Relaxed structures: amorphous Si72B11Al10La7 oxynitride with 38% N

A learned potential made each cell by melting and quenching, and DFT then relaxed it at 0 K.

A cell of the glass, with its volume free (Al4B4La3N23O38Si28), relaxed in r2SCAN+rVV10:
100
Lattice="10.7015 0 0 0 10.7015 0 0 0 10.7015" pbc="T T T"
Al 9.699 10.061 0.439
Si 5.018 7.523 0.52
N 6.448 8.42 0.504
O 8.042 6.117 0.628
N 1.919 4.964 0.701
O 8.451 0.56 0.761
O 2.585 10.201 0.811
O 5.796 1.435 1.019
La 1.574 2.535 1.037
N 1.614 7.495 1.094
O 6.468 4.314 1.201
B 7.447 5.296 1.447
O 8.709 8.746 1.552
Si 7.239 1.045 1.665
Si 1.761 9.079 1.783
O 0.257 9.816 1.812
Si 1.546 5.994 2.042
O 4.504 7.143 1.974
Si 7.106 8.875 1.974
O 2.928 1.489 2.39
O 10.276 1.891 2.511
O 10.656 5.794 2.494
O 6.964 10.396 2.631
N 7.879 2.348 2.68
Si 6.832 3.715 2.698
N 7.846 5.122 2.851
B 9.3 2.693 2.986
O 6.717 7.723 3.05
N 2.443 8.856 3.331
Si 9.434 5.407 3.427
O 2.466 5.966 3.352
Al 3.497 7.369 3.378
La 9.541 10.57 3.545
O 5.565 3.458 3.625
Si 2.553 1.522 3.942
O 1.691 2.957 3.883
N 9.729 3.764 3.971
Si 7.412 7.229 4.405
O 1.511 0.417 4.589
N 9.105 6.592 4.642
Si 0.535 3.546 4.814
O 8.061 8.786 4.756
Al 1.657 9.35 4.891
N 3.912 1.668 4.976
O 10.619 8.993 5.016
Si 5.044 2.948 5.08
O 4.312 7.436 5.129
N 6.616 6.241 5.467
Si 9.384 8.089 5.457
O 1.015 4.927 5.572
N 4.378 4.372 5.738
O 8.841 0.923 5.751
O 6.445 2.353 5.858
Si 5.043 6.003 5.874
B 3.984 0.94 6.232
N 0.267 2.747 6.316
La 8.264 4.6 6.277
N 2.256 8.476 6.436
Si 3.936 8.635 6.377
N 4.322 10.298 6.437
Si 7.396 1.24 6.743
Si 9.885 1.599 6.907
B 3.664 4.694 7.002
O 8.831 8.142 6.965
Si 0.893 4.247 7.102
O 3.938 1.744 7.39
N 4.304 5.898 7.419
N 6.791 10.667 7.534
O 0.024 0.401 7.627
N 8.512 2.26 7.705
N 2.542 4.006 7.699
N 10.274 4.94 7.824
N 4.782 8.37 7.879
Si 5.31 10.087 7.954
O 7.117 4.457 8.125
Si 1.815 8.323 8.083
O 0.235 8.134 8.198
Si 9.399 8.048 8.449
Si 3.105 2.588 8.48
Si 4.186 6.952 8.751
Si 7.783 3.244 8.94
N 2.135 9.829 8.912
Si 0.98 0.379 8.95
O 8.61 6.706 9.029
N 2.433 6.973 8.993
O 1.767 1.843 9.077
Si 9.636 5.333 9.303
N 4.734 0.1 9.507
O 6.663 2.268 9.551
O 4.051 2.657 9.848
O 9.046 8.967 9.762
O 8.909 3.972 9.932
O 5.041 6.373 10.032
Si 5.324 1.603 10.142
Si 3.374 9.903 10.124
O 10.692 6.182 10.161
O 0.086 0.443 10.266
Si 1.612 6.39 10.43
O 3.943 8.446 10.425
Al 8.063 7.692 10.687

A cell of the glass, with its volume free (Al4B4La3N23O38Si28), relaxed in r2SCAN+rVV10:
100
Lattice="10.6964 0 0 0 10.6964 0 0 0 10.6964" pbc="T T T"
O 1.467 5.738 0.037
Al 3.111 9.72 0.117
O 9.16 6.1 0.204
N 10.61 1.88 0.274
O 1.207 10.096 0.259
N 8.04 3.091 0.454
Si 7.697 6.58 0.624
O 3.084 8.045 0.63
Al 6.933 1.588 0.775
O 7.5 8.227 0.812
Si 8.017 9.803 0.9
O 5.409 2.385 0.998
Si 0.261 8.87 1.002
Al 3.614 1.964 1.071
O 9.582 9.672 1.278
N 3.764 0.151 1.367
Si 0.42 2.471 1.808
Si 8.406 3.915 1.904
O 7.751 0.472 2
O 10.129 3.881 2.048
N 7.495 5.428 1.968
N 2.083 2.662 2.119
O 0.829 8.39 2.407
O 10.337 1.414 2.825
O 5.675 9.457 2.774
Si 4.178 10.132 2.832
Si 8.77 1.169 3.183
B 6.367 8.371 3.183
O 3.327 8.8 3.165
N 8.121 2.82 3.263
O 7.728 8.598 3.342
O 5.968 7.086 3.433
Si 7.099 5.877 3.646
Si 1.856 8.49 3.672
Si 2.46 3.036 3.779
N 4.186 3.023 4.096
N 3.968 0.472 4.214
B 4.789 1.71 4.436
N 1.73 4.437 4.38
N 6.321 4.484 4.385
N 8.574 6.106 4.421
O 1.906 7.054 4.392
N 8.559 0.209 4.504
B 4.878 4.274 4.5
O 1.691 1.831 4.623
Si 7.136 3.03 4.694
La 10.168 4.178 4.714
Si 8.274 9.284 4.69
N 1.413 9.729 4.741
Si 2.426 0.413 5.007
N 6.108 1.703 4.983
Si 2.521 5.73 5.093
N 4.203 5.331 5.189
B 9.422 6.968 5.151
N 9.604 8.41 5.218
O 6.958 9.309 5.786
Al 7.549 0.886 5.853
N 8.294 2.602 5.966
O 10.317 6.242 6.016
Si 0.192 9.353 5.971
N 10.393 0.067 6.701
N 2.528 0.624 6.736
N 2.589 6.064 6.835
Si 4.229 5.393 6.918
O 0.28 2.635 7.027
O 0.881 8.324 7.049
O 3.423 8.709 6.973
Si 0.903 1.03 7.222
O 5.118 10.58 7.232
Si 9.299 2.861 7.288
Si 6.393 9.612 7.293
O 9.294 4.454 7.385
Si 2.274 7.63 7.44
Si 9.565 6.061 7.501
O 7.599 0.091 7.596
Si 3.555 10.227 7.601
O 5.505 6.089 7.699
N 8.215 6.914 7.73
O 4.101 4.004 7.769
Si 6.752 6.92 8.405
O 6.219 8.489 8.407
O 0.073 6.223 8.572
N 8.856 2.131 8.767
O 1.207 1.195 8.857
La 1.94 3.864 8.899
Si 8.423 0.472 9.01
O 2.469 7.448 9.012
O 3.375 10.208 9.185
O 9.816 10.401 9.396
La 5.351 4.053 9.872
O 10.357 4.241 9.907
O 6.716 6.293 10
Si 0.362 0.53 10.058
O 3.327 2.773 10.215
Si 9.453 2.941 10.199
Si 10.629 6.138 10.202
N 7.422 0.143 10.338
O 3.909 5.623 10.311
Si 2.78 6.756 10.431
O 0.131 7.78 10.576

A cell of the glass, with its volume free (Al4B5La2N23O38Si28), relaxed in r2SCAN+rVV10:
100
Lattice="10.7827 0 0 0 10.7827 0 0 0 10.7827" pbc="T T T"
Si 8.559 0.106 0.044
Si 4.881 6.559 0.117
N 3.366 7.367 0.179
La 4.235 2.779 0.273
Si 1.851 6.626 0.428
O 2.441 10.23 0.524
O 7.1 10.226 0.481
O 0.671 7.759 0.62
N 6.684 2.584 0.732
N 4.469 5.041 0.79
O 5.763 7.869 0.787
Si 10.197 8.733 0.95
N 8.994 1.104 1.376
O 8.969 7.772 1.419
Si 2.539 0.09 1.965
N 1.375 1.343 2.036
Si 7.623 2.049 1.994
N 1.931 5.833 1.977
O 4.11 0.66 2.102
Si 10.44 0.751 2.24
Si 3.511 5.152 2.163
N 10.641 9.832 2.212
O 3.102 3.543 2.481
O 0.389 3.626 2.715
O 7.166 6.33 2.676
O 8.371 3.264 2.799
Si 8.687 6.906 2.762
O 6.586 1.146 2.986
Si 1.716 2.754 2.957
N 9.844 5.663 2.952
O 4.456 5.984 3.214
Si 0.732 6.068 3.216
N 2.336 9.79 3.31
Si 5.194 0.425 3.368
Si 9.682 4.018 3.375
O 0.718 7.655 3.442
Si 0.683 9.232 3.565
O 10.176 1.297 3.724
Si 5.994 6.093 3.761
N 5.168 9.474 3.825
O 8.869 7.89 4.021
Si 3.588 8.963 4.031
O 2.047 2.447 4.515
O 4.391 1.089 4.62
O 6.25 4.775 4.698
O 1.206 5.535 4.74
O 3.152 7.747 4.871
N 9.85 3.617 5.014
N 10.687 9.697 5.011
Si 9.685 1.965 5.128
N 6.135 7.045 5.21
Si 9.07 8.958 5.203
N 7.55 9.811 5.157
Si 6.093 8.802 5.303
O 8.197 1.394 5.35
Si 3.119 1.711 5.487
Al 2.527 6.368 5.715
B 6.097 5.593 5.827
B 7.614 0.284 5.878
O 3.562 5.033 5.862
O 2.263 0.332 6.038
Al 0.124 4.672 6.073
Si 0.633 10.731 6.223
O 10.659 1.389 6.28
O 5.165 9.312 6.509
O 9.847 5.903 6.566
O 8.958 8.339 6.672
N 3.869 2.458 6.765
Si 4.216 4.112 7.011
N 5.822 4.887 7.068
O 1.862 7.038 7.149
N 7.137 0.418 7.229
O 1.111 4.241 7.456
Si 9.272 7.01 7.526
O 0.249 9.999 7.553
La 4.719 0.324 7.752
B 7.792 0.755 8.29
N 7.853 6.474 8.27
O 3.572 4.483 8.503
Si 6.72 5.192 8.475
Si 1.224 7.259 8.579
O 10.403 7.521 8.607
Si 1.944 4.458 8.836
O 7.378 3.847 9.11
B 6.946 7.228 9.088
O 1.791 8.762 9.194
Al 0.356 9.948 9.233
O 5.547 1.985 9.253
O 7.031 8.563 9.338
O 0.903 0.825 9.526
N 8.185 1.201 9.505
N 5.907 6.302 9.548
B 1.295 2.003 9.723
N 1.505 5.926 9.652
Si 6.991 2.476 9.892
O 4.751 9.73 9.93
N 1.842 3.166 9.961
Al 3.17 9.015 10.35
N 9.769 9.755 10.439
Si 6.147 9.104 10.598

A cell of the glass, with its volume free (Al4B4La3N23O36Si27), relaxed in r2SCAN+rVV10:
97
Lattice="10.8655 0 0 0 10.8655 0 0 0 10.8655" pbc="T T T"
O 9.763 1.147 0.365
N 3.249 4.203 0.41
O 1.779 9.467 0.395
Si 3.032 8.458 0.466
N 10.743 3.754 0.62
Si 7.703 8.033 0.593
Si 6.644 5.097 0.785
N 7.945 3.995 0.945
O 4.303 9.637 0.896
Al 2.331 0.148 0.981
O 7.064 6.623 1.109
Si 10.541 2.209 1.392
N 1.176 1.492 1.682
O 2.949 7.394 1.662
Si 3.958 4.359 1.894
O 5.54 4.652 1.947
La 1.041 5.855 1.89
N 8.286 8.848 1.887
O 7.153 1.969 2.412
Si 8.139 3.249 2.482
O 9.628 2.563 2.678
O 2.752 10.79 2.76
B 8.981 8.955 2.935
O 6.076 10.52 3.076
Si 1.608 1.004 3.25
N 3.03 4.385 3.209
La 4.576 9.068 3.423
Si 6.938 0.883 3.575
O 8.003 4.244 3.747
N 10.291 6.31 3.727
N 9.719 9.102 4.089
O 8.337 0.468 4.301
N 0.238 0.683 4.281
O 2.235 1.982 4.463
Al 9.124 5.204 4.606
O 2.468 6.501 4.556
O 6.12 1.747 4.667
Si 3.362 5.127 4.665
Si 10.075 7.577 4.783
Si 9.733 10.699 4.762
O 4.929 5.66 4.877
N 6.222 8.22 5.249
O 2.812 9.307 5.227
Si 1.024 1.613 5.507
Al 2.402 7.676 5.782
O 4.228 0.496 5.949
Si 5.446 6.834 5.881
N 8.817 7.11 5.93
O 0.499 7.908 5.874
Si 5.551 1.436 6.101
O 0.178 2.804 6.195
N 2.914 4.37 6.192
N 9.74 4.863 6.35
Si 2.969 10.453 6.42
O 9.824 10.596 6.412
Si 7.343 7.94 6.539
N 1.518 0.48 6.698
O 5.246 2.923 6.708
O 4.072 7.31 6.657
B 10.761 3.999 6.815
B 9.462 6.148 6.898
O 6.634 0.683 7.019
O 6.545 6.523 7.07
Si 3.837 3.379 7.302
Si 0.17 10.673 7.524
Si 2.265 5.231 7.576
Si 0.437 7.717 7.564
N 1.957 6.933 7.662
O 3.199 9.607 7.743
O 0.835 4.399 7.849
N 7.353 9.028 7.955
O 3.354 1.964 8.093
N 10.058 6.763 8.065
O 0.473 9.206 8.143
Al 3.465 7.974 8.218
Si 6.824 10.672 8.358
N 3.517 4.539 8.578
O 10.658 0.716 8.805
O 8.025 0.444 9.253
N 9.428 2.932 9.301
B 7.621 8.558 9.334
N 5.281 10.81 9.259
Si 4.229 1.308 9.407
Si 9.322 1.323 9.64
O 5.022 2.669 9.83
La 1.253 2.828 9.776
Si 9.829 6.734 9.774
N 3.938 8.119 9.913
Si 4.405 4.202 10.037
O 8.925 5.427 9.986
N 8.726 7.981 10.057
O 5.758 5.08 10.268
Si 5.069 9.395 10.282
O 3.007 1.014 10.44
N 6.637 8.849 10.392
Si 9.229 3.976 10.607
O 0.288 6.697 10.683

A cell of the glass, with its volume free (Al4B4La3N23O38Si28), relaxed in r2SCAN+rVV10:
100
Lattice="10.87 0 0 0 10.87 0 0 0 10.87" pbc="T T T"
O 5.827 1.038 0.18
O 1.516 7.214 0.32
B 5.189 8.658 0.379
O 9.945 0.931 0.737
Si 0.726 1.058 0.877
Si 6.052 2.425 1.015
O 9.979 6.254 0.988
N 4.267 7.706 0.958
N 6.259 9.272 1.132
N 1.281 2.537 1.465
Si 0.608 6.595 1.515
O 1.237 10.508 1.562
O 7.376 2.445 1.845
O 4.664 2.565 1.963
Si 0.611 3.523 2.633
N 0.994 5.279 2.598
N 1.081 7.782 2.655
Si 4.224 7.871 2.658
Si 6.822 8.992 2.695
O 9.866 3.547 2.767
O 8.296 8.216 2.77
Si 1.564 9.425 2.767
O 3.209 9.154 2.975
Al 8.463 2.617 3.147
O 7.15 10.486 3.259
O 2.927 1.035 3.368
Si 4.032 2.168 3.44
O 3.641 6.474 3.389
N 5.578 8.268 3.574
O 5.702 5.382 3.859
Si 1.281 6.533 3.912
O 9.053 1.199 4.003
O 3.445 3.536 4.18
Si 8.968 7.805 4.207
O 5.265 1.568 4.282
N 1.053 2.878 4.3
O 7.823 3.832 4.323
B 4.54 5.929 4.35
N 0.999 10.016 4.287
B 2.133 3.819 4.55
O 8.185 6.372 4.502
Si 8.117 10.849 4.496
Al 1.645 0.935 4.576
Si 7.063 5.209 4.707
N 10.549 7.275 4.689
N 1.73 5.161 5.043
N 8.723 9.305 5.116
La 10.096 4.538 5.163
Si 0.7 8.627 5.309
N 2.107 7.66 5.426
La 4.202 9.258 5.401
O 7.169 0.623 5.668
Si 5.869 1.533 5.775
N 4.269 6.046 5.766
O 2.582 0.626 6.039
Si 2.578 6.153 6.144
O 5.886 3.077 6.201
N 6.823 5.314 6.417
O 0.061 9.078 6.734
Si 9.371 9.515 6.683
O 4.983 0.693 6.82
O 9.295 0.234 6.919
O 9.077 2.904 6.865
B 6.505 3.983 6.977
Si 5.499 6.362 7.014
N 5.294 8.047 7.243
Si 3.444 0.668 7.421
Si 9.727 1.61 7.55
O 0.473 1.663 7.532
O 10.38 4.823 7.492
N 2.261 5.565 7.739
O 8.545 8.764 7.847
O 3.493 9.927 7.861
O 7.043 3.584 8.189
Al 8.81 4.132 8.236
N 3.079 1.873 8.499
Si 0.786 5.071 8.497
N 5.17 5.454 8.456
Si 4.423 8.725 8.569
Si 1.448 2.017 8.774
Si 3.572 5.846 8.888
O 9.307 1.773 9.143
O 1.094 3.594 9.211
N 3.416 7.539 9.232
Si 8.837 9.122 9.405
O 0.027 6.062 9.517
O 10.195 10.076 9.523
Al 6.513 4.659 9.559
N 8.333 5.118 9.717
N 5.212 9.361 9.949
N 7.902 10.443 10.052
Si 9.347 0.481 10.177
O 1.212 1.155 10.161
O 8.843 7.751 10.193
Si 9.453 6.237 10.306
N 3.19 5.327 10.462
Si 6.36 10.397 10.714
La 3.182 3.114 10.849
O 5.804 3.628 10.814
Si 3.06 7.013 10.815

A cell of the glass, with its volume free (Al4B5La2N23O38Si28), relaxed in r2SCAN+rVV10:
100
Lattice="10.9717 0 0 0 10.9717 0 0 0 10.9717" pbc="T T T"
Si 4.674 5.324 0.148
Si 9.34 9.189 0.15
N 4.331 1.158 0.166
B 0.46 1.963 0.169
O 1.747 1.731 0.323
Si 10.466 6.425 0.336
N 10.63 8.15 0.59
O 3.364 5.989 0.742
O 1.917 10.008 0.794
O 0.795 5.632 0.944
Si 7.458 0.197 1.122
O 10.568 2.127 1.226
O 5.841 5.546 1.231
Si 1.024 8.873 1.433
O 8.578 9.981 1.374
O 8.045 1.668 1.541
O 9.342 5.892 1.524
Si 2.119 6.13 1.729
Si 4.844 1.523 1.755
O 2.002 7.708 1.958
N 5.885 2.948 2.061
N 6.141 0.444 2.222
B 6.982 1.941 2.53
Si 5.948 4.563 2.499
Si 10.828 2.339 2.785
O 0.362 9.425 2.821
Si 8.996 5.204 2.932
N 3.79 1.53 3.041
N 1.211 3.332 3.036
O 1.166 0.871 3.133
O 9.519 3.639 3.082
O 7.386 5.021 3.175
N 2.376 5.463 3.291
Si 2.318 2.062 3.489
O 5.051 5.364 3.75
B 1.372 4.526 3.851
Si 1.064 10.379 3.884
O 9.99 1.537 3.958
N 7.272 2.123 4.008
O 2.628 10.034 4.338
Si 8.799 2.569 4.35
Si 3.594 5.984 4.35
O 9.336 5.798 4.45
La 5.477 0.691 4.639
O 3.559 7.605 4.676
O 2.167 2.225 5.074
N 0.76 4.817 5.136
O 0.208 10.194 5.215
Si 3.287 9.034 5.427
La 6.8 5.337 5.601
Si 10.138 4.872 5.682
N 9.042 3.492 5.773
O 3.507 5.341 5.813
O 4.865 9.477 5.843
N 7.074 7.671 6.009
N 4.62 2.447 6.052
O 8.677 10.217 6.168
Si 2.963 2.318 6.468
Si 10.287 9.962 6.525
Al 1.949 4.992 6.564
Si 8.212 8.724 6.84
Si 5.782 8.45 6.86
N 2.358 9.119 6.915
O 2.754 0.782 6.978
N 9.891 8.41 7.197
O 2.215 3.471 7.329
O 6.734 3.572 7.335
N 10.037 5.503 7.251
Si 5.497 2.458 7.445
Al 8.445 3.076 7.478
O 1.638 6.59 7.514
N 4.549 7.565 7.647
N 0.163 10.899 7.7
O 6.327 1.051 7.808
Si 2.798 7.751 7.827
Si 1.911 10.651 7.763
Al 10.762 7.002 7.965
N 6.933 9.147 7.996
N 8.786 1.484 8.609
O 4.422 2.581 8.657
B 9.847 5.112 8.698
N 9.232 3.862 8.943
Si 10.263 0.505 9.05
Si 7.182 1.135 9.235
O 2.386 10.653 9.268
B 9.639 2.609 9.36
Si 4.59 7.542 9.384
O 2.952 7.767 9.468
N 10.292 6.16 9.609
Si 6.914 9.254 9.701
N 10.782 1.924 9.841
O 5.109 6.077 9.772
O 6.537 2.419 10.018
O 9.958 10.285 10.081
Si 4.879 2.44 10.205
O 5.455 8.659 10.151
O 8.151 8.374 10.328
N 7.106 10.837 10.354
Al 2.667 0.325 10.865
O 4.352 3.806 10.859
